Relaxed structures from a DFT study of one N2 molecule in amorphous HfSiO4

They can include metastable forms, forms that only their symmetry keeps from distorting, and reference structures, such as a clean host or a free molecule. Many lattices were held, and may come from another functional. Learned potentials proposed many of the starting structures, and made any amorphous part.

A cell of the film with one added N2 (18 Hf, 2 N, 72 O and 18 Si atoms), relaxed in r2SCAN+rVV10:
110
Lattice="11.9162 0.0882 -0.0475 0.099 10.9566 -0.0227 -0.0435 -0.0213 11.7069" pbc="T T T"
O 1.692 7.485 0.319
Hf 5.896 9.925 0.321
Hf 0.011 0.426 0.38
O 10.976 2.39 0.379
O 3.702 10.303 0.512
O 5.978 4.746 0.994
O 9.937 4.912 1.02
O 10.219 10.693 1.032
N 1.731 3.614 1.126
Hf 3.478 7.988 1.081
O 7.696 8.697 1.1
O 6.139 0.586 1.424
O 8.418 1.991 1.487
O 1.391 0.525 1.739
N 2.516 3.767 1.899
O 4.126 6.378 1.936
Si 2.924 10.739 1.894
O 5.253 8.959 2.133
Hf 10.111 3.318 2.203
Si 5.504 5.605 2.285
Si 7.291 1.137 2.354
O 2.609 9.196 2.518
Si 9.943 10.821 2.65
O 6.705 6.621 2.687
O 8.303 10.787 2.894
Hf 7.001 8.48 3.014
O 3.703 0.367 3.11
O 10.551 1.3 3.067
O 10.568 9.579 3.468
O 6.808 1.981 3.619
O 8.811 3.695 3.619
O 11.548 3.716 3.562
O 5.276 4.636 3.555
Hf 3.895 9.615 4.218
Si 7.804 2.867 4.559
O 5.787 9.178 4.673
Hf 11.654 1.976 4.828
O 8.06 8.311 4.827
O 0.777 8.622 4.847
O 9.833 6.381 4.947
Si 11.333 9.536 4.941
O 1.16 6.038 4.982
O 3.245 7.839 4.965
Si 5.667 4.877 5.106
Hf 11.38 5.191 5.214
O 11.48 0.097 5.365
O 8.715 1.761 5.384
O 1.609 1.889 5.381
O 6.924 3.873 5.447
O 6.076 6.393 5.412
Si 1.762 7.466 5.446
Si 9.238 7.645 5.744
O 3.215 10.63 5.734
O 4.404 4.538 6.044
O 10.368 8.771 6.011
O 10.926 3.316 6.089
Si 2.681 1.112 6.331
Hf 6.436 8.088 6.277
O 3.968 2.049 6.574
Si 8.679 1.308 6.956
O 11.232 5.596 7.138
O 8.303 7.445 7.115
O 1.665 7.534 7.084
O 7.457 0.32 7.237
Si 4.381 3.449 7.233
O 10.002 0.55 7.512
O 8.737 2.729 7.738
O 2.114 0.865 7.841
O 5.88 9.417 7.757
O 5.832 3.287 7.876
Hf 10.375 4.076 7.997
O 5.771 6.986 8.099
O 3.361 3.989 8.38
O 8.552 4.955 8.492
Si 1.964 7.627 8.63
O 0.093 10.108 8.598
O 11.683 2.797 8.753
Si 10.496 10.673 8.806
Hf 7.543 6.558 8.983
O 2.853 9.022 8.972
Hf 7.245 10.436 9.022
O 3.122 6.559 9.114
Hf 7.257 3.344 9.167
O 9.318 9.59 9.184
Hf 4.878 8.425 9.274
Hf 1.738 10.801 9.345
O 7.714 1.384 9.621
Si 3.05 4.968 9.615
O 0.68 7.57 9.59
O 7.228 8.374 9.911
O 6.483 5.222 10.075
O 5.442 10.31 10.054
O 10.434 0.606 10.244
O 1.605 4.609 10.178
O 10.753 4.763 10.165
Hf 0.29 3.23 10.542
O 1.193 1.335 10.699
O 5.926 2.902 10.733
O 8.782 6.452 10.795
O 8.66 3.537 10.854
O 4.045 4.864 10.877
Si 0.483 8.122 11.125
O 0.866 9.745 11.112
Si 5.564 4.387 11.173
Si 9.474 4.978 11.166
Hf 8.894 8.616 11.222
O 7.904 10.528 11.191
Hf 8.846 1.407 11.258
O 4.794 8.08 11.262
O 10.839 8.164 11.483

A cell of the film with one added N2 (18 Hf, 2 N, 72 O and 18 Si atoms), relaxed in r2SCAN+rVV10:
110
Lattice="11.9162 0.0882 -0.0475 0.099 10.9566 -0.0227 -0.0435 -0.0213 11.7069" pbc="T T T"
Hf 5.642 10.268 0.226
O 1.749 7.496 0.292
Hf 0.032 0.457 0.424
O 11.115 2.446 0.431
O 3.624 10.572 0.517
O 5.99 4.722 0.995
O 9.914 4.887 0.987
O 10.195 10.779 1.003
Hf 3.535 7.951 1.055
O 6.088 0.844 1.363
O 8.394 8.428 1.399
O 8.44 2.048 1.487
O 5.509 9.022 1.825
O 1.319 0.473 1.884
O 4.153 6.369 1.94
Si 2.9 10.785 1.973
Hf 10.145 3.317 2.192
Si 7.269 1.236 2.338
Si 5.528 5.579 2.292
N 11.707 7.4 2.26
O 2.756 9.184 2.504
Si 9.881 10.839 2.626
O 6.696 6.623 2.679
N 11.444 6.482 2.828
O 8.226 10.826 2.819
Hf 7.123 8.474 2.92
O 10.5 1.301 3.082
O 3.687 0.374 3.2
O 11.602 3.666 3.54
O 10.496 9.616 3.475
O 6.831 2.05 3.632
O 5.287 4.609 3.558
O 8.882 3.717 3.661
Hf 3.838 9.635 4.335
Si 7.852 2.896 4.582
O 5.732 9.144 4.581
Hf 11.653 1.974 4.82
O 8.042 8.347 4.824
O 0.729 8.575 4.789
Si 11.309 9.539 4.922
O 1.163 5.992 5.034
O 9.754 6.373 4.989
O 3.203 7.839 5.007
Si 5.675 4.854 5.112
Hf 11.333 5.19 5.14
O 11.525 0.082 5.349
O 8.718 1.746 5.393
O 1.592 1.91 5.444
O 6.063 6.377 5.39
O 6.959 3.892 5.47
Si 1.713 7.445 5.459
Si 9.211 7.666 5.755
O 3.147 10.623 5.848
O 10.873 3.325 6.036
O 10.355 8.781 6.006
O 4.415 4.512 6.055
Hf 6.412 8.085 6.209
Si 2.647 1.136 6.404
O 3.968 2.032 6.599
Si 8.703 1.275 6.957
O 11.208 5.588 7.084
O 8.269 7.476 7.116
O 1.586 7.564 7.084
O 7.505 0.259 7.234
Si 4.383 3.434 7.255
O 10.048 0.547 7.5
O 5.878 9.396 7.69
O 8.733 2.675 7.771
O 2.104 0.926 7.924
O 5.838 3.261 7.883
Hf 10.36 4.079 7.95
O 5.742 6.955 8.066
O 3.365 3.967 8.41
O 8.525 4.923 8.455
Si 1.946 7.621 8.615
O 11.716 2.806 8.659
O 0.101 10.129 8.66
Si 10.504 10.712 8.833
Hf 7.515 6.531 8.945
O 2.848 9.01 8.931
Hf 7.255 10.366 8.997
O 3.075 6.524 9.083
Hf 7.259 3.295 9.179
Hf 4.874 8.42 9.206
O 9.317 9.648 9.222
Hf 1.764 10.788 9.386
Si 3.041 4.952 9.64
O 0.683 7.581 9.593
O 7.666 1.302 9.662
O 7.198 8.335 9.888
O 5.384 10.366 9.916
O 10.732 4.716 10.12
O 6.5 5.18 10.072
O 10.434 0.689 10.254
O 1.632 4.546 10.276
Hf 0.269 3.181 10.471
O 1.215 1.328 10.73
O 5.888 2.877 10.729
O 8.666 3.463 10.841
O 8.779 6.4 10.752
O 4.069 4.919 10.879
Si 9.458 4.922 11.133
Si 0.516 8.138 11.122
Si 5.564 4.371 11.173
O 4.683 8.214 11.185
O 0.894 9.759 11.159
Hf 8.787 1.3 11.291
Hf 8.911 8.506 11.27
O 7.789 10.421 11.308
O 10.869 8.161 11.432

A cell of the film with one added N2 (18 Hf, 2 N, 72 O and 18 Si atoms), relaxed in r2SCAN+rVV10:
110
Lattice="11.9162 0.0882 -0.0475 0.099 10.9566 -0.0227 -0.0435 -0.0213 11.7069" pbc="T T T"
Hf 0.012 0.401 0.311
O 11.012 2.395 0.322
O 1.72 7.47 0.266
Hf 5.947 9.857 0.274
O 3.736 10.211 0.475
O 9.963 4.913 0.928
O 6.073 4.789 0.973
Hf 3.5 7.961 1.038
O 7.721 8.675 1.042
O 10.232 10.658 0.972
O 6.159 0.546 1.356
O 8.426 1.98 1.414
O 1.435 0.511 1.63
Si 2.946 10.7 1.833
O 4.17 6.364 1.909
Hf 10.114 3.32 2.117
O 5.287 8.932 2.097
Si 7.306 1.117 2.281
Si 5.551 5.61 2.272
O 2.618 9.167 2.477
Si 9.968 10.807 2.59
O 6.745 6.624 2.7
O 8.327 10.773 2.831
O 3.729 0.337 3.04
O 10.573 1.295 2.981
Hf 7.038 8.489 2.976
O 10.604 9.58 3.423
O 6.823 1.958 3.55
O 11.551 3.731 3.46
O 5.311 4.623 3.528
O 8.818 3.679 3.553
Hf 3.915 9.595 4.16
Si 7.822 2.838 4.494
O 5.804 9.159 4.628
Hf 11.671 1.99 4.728
O 8.076 8.338 4.794
O 0.816 8.649 4.848
O 1.167 6.057 4.895
O 9.842 6.417 4.851
O 3.274 7.825 4.933
Si 11.362 9.552 4.903
Si 5.693 4.84 5.086
Hf 11.385 5.214 5.096
O 1.637 1.897 5.239
O 11.494 0.123 5.304
O 8.743 1.728 5.306
O 6.938 3.813 5.417
O 6.121 6.349 5.405
Si 1.787 7.459 5.408
Si 9.263 7.661 5.69
O 3.235 10.631 5.658
O 10.936 3.34 5.976
O 4.424 4.505 6.023
O 10.391 8.786 5.967
Si 2.651 1.103 6.235
Hf 6.45 8.072 6.226
O 3.924 2.03 6.579
Si 8.702 1.282 6.882
O 11.227 5.626 7.021
O 1.706 7.465 7.049
O 8.331 7.45 7.061
O 7.484 0.287 7.159
Si 4.352 3.43 7.223
O 10.023 0.537 7.458
O 8.752 2.719 7.642
O 1.977 0.825 7.69
O 5.896 9.397 7.708
O 5.787 3.252 7.902
Hf 10.381 4.099 7.871
O 5.789 6.969 8.062
O 3.317 3.971 8.36
O 8.563 4.957 8.384
O 11.71 2.84 8.609
Si 1.983 7.579 8.598
O 0.091 10.058 8.564
Si 10.508 10.652 8.749
Hf 7.58 6.569 8.917
O 2.875 8.981 8.915
Hf 7.271 10.412 8.954
Hf 7.305 3.348 9.082
O 3.104 6.5 9.135
O 9.329 9.567 9.123
Hf 4.901 8.402 9.236
Hf 1.76 10.786 9.249
O 7.724 1.37 9.523
O 0.689 7.539 9.544
Si 3.073 4.914 9.645
O 7.251 8.364 9.869
O 10.79 4.802 10.049
O 6.557 5.22 10.022
O 5.484 10.267 10.013
O 10.413 0.598 10.182
N 3.596 1.239 10.191
O 1.689 4.478 10.321
Hf 0.24 3.196 10.433
O 1.073 1.3 10.57
O 8.746 3.531 10.74
O 8.828 6.461 10.711
O 6.121 2.917 10.766
O 4.154 4.815 10.828
O 0.899 9.731 11.05
N 3.858 1.886 11.057
Si 9.523 4.99 11.069
Si 0.512 8.112 11.075
O 7.925 10.52 11.128
Hf 8.828 1.408 11.176
Si 5.681 4.399 11.157
O 4.83 8.03 11.219
Hf 8.932 8.616 11.167
O 10.87 8.159 11.441

A cell of the film with one added N2 (18 Hf, 2 N, 72 O and 18 Si atoms), relaxed in r2SCAN+rVV10:
110
Lattice="11.9162 0.0882 -0.0475 0.099 10.9566 -0.0227 -0.0435 -0.0213 11.7069" pbc="T T T"
Hf 5.644 10.258 0.227
Hf 0.045 0.519 0.51
O 11.167 2.519 0.487
O 1.75 7.556 0.454
O 3.622 10.534 0.579
O 5.99 4.671 1.016
O 9.839 4.913 1.009
O 10.184 10.794 0.98
Hf 3.581 7.954 1.143
O 6.09 0.845 1.358
O 8.404 8.408 1.42
O 8.444 2.062 1.466
O 5.56 8.982 1.782
O 1.337 0.441 1.96
O 4.192 6.345 1.993
Si 2.925 10.77 2.047
Hf 10.139 3.36 2.198
Si 7.286 1.237 2.314
Si 5.552 5.524 2.324
O 2.843 9.185 2.635
Si 9.879 10.831 2.605
O 6.746 6.546 2.689
O 8.231 10.829 2.808
Hf 7.119 8.404 2.931
O 10.494 1.309 3.041
O 3.714 0.41 3.248
O 10.514 9.606 3.435
O 6.881 2.051 3.615
O 11.547 3.74 3.591
O 5.328 4.548 3.591
O 8.892 3.695 3.698
O 5.669 8.924 4.528
Hf 3.82 9.728 4.484
Si 7.891 2.851 4.612
O 8.036 8.345 4.839
O 0.723 8.597 4.809
Hf 11.462 2.01 4.852
O 9.84 6.438 4.94
Si 11.298 9.55 4.901
Si 5.719 4.783 5.147
O 1.163 6.044 5.07
Hf 11.353 5.219 5.243
O 3.198 7.93 5.208
O 11.47 0.102 5.32
N 5.271 0.326 5.425
O 8.794 1.689 5.409
O 6.168 6.282 5.427
O 1.364 2.042 5.549
O 6.983 3.803 5.526
Si 1.688 7.496 5.543
N 5.955 1.115 5.796
Si 9.225 7.681 5.754
O 2.837 10.712 5.868
O 10.338 8.823 6.005
O 10.744 3.384 6.085
O 4.44 4.498 6.08
Hf 6.405 8.019 6.21
Si 2.389 1.213 6.485
O 3.701 2.122 6.674
Si 8.785 1.221 6.993
O 8.29 7.441 7.116
O 11.168 5.613 7.171
O 1.474 7.577 7.17
O 7.685 0.096 7.26
Si 4.3 3.458 7.303
O 10.162 0.581 7.558
O 5.869 9.378 7.676
O 8.692 2.619 7.798
O 5.746 3.15 7.91
O 1.935 0.98 8.026
Hf 10.315 4.074 8
O 5.729 6.937 8.074
O 3.34 4.068 8.457
O 8.462 4.878 8.451
O 11.717 2.847 8.687
Si 1.906 7.668 8.683
O 0.121 10.083 8.766
Hf 7.498 6.511 8.949
O 2.835 9.049 8.947
Si 10.544 10.723 8.899
Hf 7.27 10.305 9.021
O 3.075 6.593 9.133
Hf 7.198 3.256 9.181
Hf 4.846 8.405 9.216
O 9.357 9.661 9.293
Hf 1.765 10.795 9.488
O 7.611 1.265 9.674
Si 3.021 5.025 9.703
O 0.704 7.597 9.731
O 7.201 8.319 9.888
O 5.374 10.341 9.916
O 6.473 5.157 10.078
O 10.702 4.712 10.157
O 10.449 0.749 10.285
O 1.609 4.618 10.329
Hf 0.276 3.214 10.5
O 5.829 2.865 10.733
O 8.758 6.391 10.746
O 1.226 1.364 10.808
O 8.634 3.445 10.835
O 4.056 4.959 10.933
Si 9.416 4.907 11.149
Si 5.54 4.362 11.192
O 4.641 8.2 11.191
Hf 8.761 1.273 11.287
Si 0.521 8.162 11.257
Hf 8.933 8.478 11.305
O 0.866 9.793 11.256
O 7.776 10.389 11.325
O 10.878 8.137 11.569

A cell of the film (18 Hf, 72 O and 18 Si atoms), relaxed in r2SCAN+rVV10:
108
Lattice="11.9162 0.0882 -0.0475 0.099 10.9566 -0.0227 -0.0435 -0.0213 11.7069" pbc="T T T"
O 1.696 7.495 0.321
Hf 5.896 9.929 0.319
Hf 0.027 0.446 0.399
O 11.04 2.426 0.39
O 3.708 10.31 0.507
O 5.997 4.738 1.018
O 9.939 4.919 0.993
O 10.219 10.719 1.014
Hf 3.484 7.98 1.083
O 7.705 8.689 1.098
O 6.149 0.592 1.415
O 8.427 2.007 1.477
O 1.41 0.532 1.751
O 4.127 6.371 1.938
Si 2.941 10.742 1.896
O 5.258 8.956 2.119
Hf 10.119 3.336 2.19
Si 7.298 1.152 2.343
Si 5.498 5.596 2.301
O 2.619 9.197 2.517
Si 9.949 10.837 2.637
O 6.697 6.615 2.707
O 8.312 10.806 2.885
O 10.566 1.314 3.046
Hf 6.999 8.475 3.008
O 3.724 0.359 3.114
O 10.58 9.594 3.45
O 11.558 3.733 3.542
O 6.808 2.001 3.602
O 8.823 3.702 3.623
O 5.253 4.635 3.574
Hf 3.885 9.613 4.228
Si 7.805 2.874 4.553
O 5.776 9.167 4.666
Hf 11.667 1.993 4.81
O 8.048 8.326 4.826
O 9.822 6.408 4.918
O 0.779 8.642 4.864
Si 11.33 9.553 4.933
O 1.145 6.054 4.979
O 3.238 7.84 4.987
Si 5.652 4.869 5.125
Hf 11.362 5.208 5.18
O 11.47 0.117 5.349
O 8.704 1.754 5.371
O 1.606 1.895 5.418
O 6.074 6.383 5.428
O 6.914 3.864 5.452
Si 1.751 7.472 5.461
Si 9.232 7.66 5.736
O 3.211 10.633 5.741
O 10.902 3.331 6.049
O 10.358 8.791 5.999
O 4.39 4.543 6.072
Hf 6.427 8.086 6.273
Si 2.684 1.11 6.352
O 3.971 2.049 6.587
Si 8.679 1.298 6.941
O 11.202 5.613 7.106
O 1.65 7.522 7.101
O 8.3 7.453 7.109
O 7.468 0.296 7.224
Si 4.354 3.452 7.261
O 10.008 0.556 7.505
O 8.723 2.723 7.72
O 5.873 9.412 7.752
O 2.141 0.846 7.867
O 5.803 3.306 7.911
Hf 10.358 4.084 7.954
O 5.758 6.979 8.109
O 3.313 3.958 8.408
O 8.537 4.951 8.464
Si 1.944 7.595 8.65
O 0.098 10.124 8.609
O 11.708 2.812 8.662
Si 10.505 10.7 8.81
Hf 7.537 6.552 8.976
O 2.849 8.983 8.989
Hf 7.248 10.425 9.012
O 3.066 6.504 9.145
Hf 7.261 3.339 9.162
O 9.336 9.612 9.203
Hf 4.878 8.424 9.277
Hf 1.755 10.775 9.363
O 7.71 1.373 9.604
O 0.654 7.572 9.604
Si 3.036 4.924 9.669
O 7.239 8.373 9.897
O 5.443 10.306 10.047
O 10.75 4.748 10.116
O 6.51 5.213 10.095
O 10.441 0.666 10.232
O 1.632 4.528 10.321
Hf 0.257 3.179 10.477
O 1.2 1.323 10.692
O 5.969 2.891 10.761
O 8.682 3.524 10.834
O 8.8 6.451 10.767
O 4.083 4.851 10.883
Si 9.487 4.974 11.137
Si 0.474 8.125 11.142
O 0.85 9.75 11.127
Hf 8.827 1.396 11.249
Si 5.594 4.375 11.195
Hf 8.896 8.608 11.218
O 7.897 10.523 11.188
O 4.799 8.077 11.261
O 10.834 8.16 11.512
